Relaxed structures: Sc2Se

In Sc2Se, every Se atom was replaced by S or Te. Each began in the structure of Sc2Se, and the atoms and the lattice relaxed within its symmetry.

Sc2S (P-3m1), relaxed in r2SCAN+rVV10 (VASP):
{"group": "P-3m1", "cell": {"a": 3.535, "c": 17.197}, "sites": [["S", "1a", 0, 0, 0], ["S", "2d", "1/3", "2/3", 0.8182], ["Sc", "2c", 0, 0, 0.2728], ["Sc", "2d", "1/3", "2/3", 0.0938], ["Sc", "2d", "1/3", "2/3", 0.4228]]}

Sc2S (P-3m1), relaxed in rev-vdW-DF2 (Quantum ESPRESSO):
{"group": "P-3m1", "cell": {"a": 3.515, "c": 17.052}, "sites": [["S", "1a", 0, 0, 0], ["S", "2d", "1/3", "2/3", 0.8162], ["Sc", "2c", 0, 0, 0.2748], ["Sc", "2d", "1/3", "2/3", 0.0947], ["Sc", "2d", "1/3", "2/3", 0.424]]}

Sc2Te (P-3m1), relaxed in r2SCAN+rVV10 (VASP):
{"group": "P-3m1", "cell": {"a": 3.805, "c": 18.735}, "sites": [["Sc", "2c", 0, 0, 0.304], ["Sc", "2d", "1/3", "2/3", 0.101], ["Sc", "2d", "1/3", "2/3", 0.4333], ["Te", "1a", 0, 0, 0], ["Te", "2d", "1/3", "2/3", 0.8001]]}

Sc2Te (P-3m1), relaxed in rev-vdW-DF2 (Quantum ESPRESSO):
{"group": "P-3m1", "cell": {"a": 3.784, "c": 18.621}, "sites": [["Sc", "2c", 0, 0, 0.3062], ["Sc", "2d", "1/3", "2/3", 0.102], ["Sc", "2d", "1/3", "2/3", 0.4344], ["Te", "1a", 0, 0, 0], ["Te", "2d", "1/3", "2/3", 0.798]]}

Sc2Te (P-3m1), held on the lattice of Sc2Se, relaxed in r2SCAN+rVV10 (VASP):
{"group": "P-3m1", "cell": {"a": 3.632, "c": 17.783}, "sites": [["Sc", "2c", 0, 0, 0.3131], ["Sc", "2d", "1/3", "2/3", 0.1044], ["Sc", "2d", "1/3", "2/3", 0.4381], ["Te", "1a", 0, 0, 0], ["Te", "2d", "1/3", "2/3", 0.7927]]}

Sc2Te (P-3m1), held on the lattice of Sc2Se, relaxed in rev-vdW-DF2 (Quantum ESPRESSO):
{"group": "P-3m1", "cell": {"a": 3.612, "c": 17.668}, "sites": [["Sc", "2c", 0, 0, 0.3149], ["Sc", "2d", "1/3", "2/3", 0.1051], ["Sc", "2d", "1/3", "2/3", 0.4388], ["Te", "1a", 0, 0, 0], ["Te", "2d", "1/3", "2/3", 0.7911]]}
